Relaxed crystal structures

SrRhIr (Imma), relaxed in r2SCAN:
{"group": "Imma", "cell": {"a": 5.288, "b": 5.53, "c": 7.788}, "sites": [["Sr", "4e", 0, 0.25, 0.6239], ["Rh", "4a", 0, 0, 0], ["Ir", "4c", 0.25, 0.25, 0.25]]}

SrLaRh4 (F-43m), relaxed in r2SCAN:
{"group": "F-43m", "cell": {"a": 7.672}, "sites": [["Sr", "4a", 0, 0, 0], ["La", "4c", 0.25, 0.25, 0.25], ["Rh", "16e", 0.625, 0.625, 0.625]]}

SrYbRh4 (F-43m), relaxed in r2SCAN:
{"group": "F-43m", "cell": {"a": 7.577}, "sites": [["Sr", "4a", 0, 0, 0], ["Yb", "4c", 0.25, 0.25, 0.25], ["Rh", "16e", 0.6247, 0.6247, 0.6247]]}

Sr2RuRh3 (R-3m), relaxed in PBEsol:
{"group": "R-3m", "cell": {"a": 5.541, "c": 12.537}, "sites": [["Sr", "6c", 0, 0, 0.3752], ["Ru", "3a", 0, 0, 0], ["Rh", "9d", 0.5, 0, 0.5]]}

Sr2RhIr3 (R-3m), relaxed in PBEsol:
{"group": "R-3m", "cell": {"a": 5.346, "c": 13.487}, "sites": [["Sr", "6c", 0, 0, 0.3752], ["Rh", "3a", 0, 0, 0], ["Ir", "9d", 0.5, 0, 0.5]]}
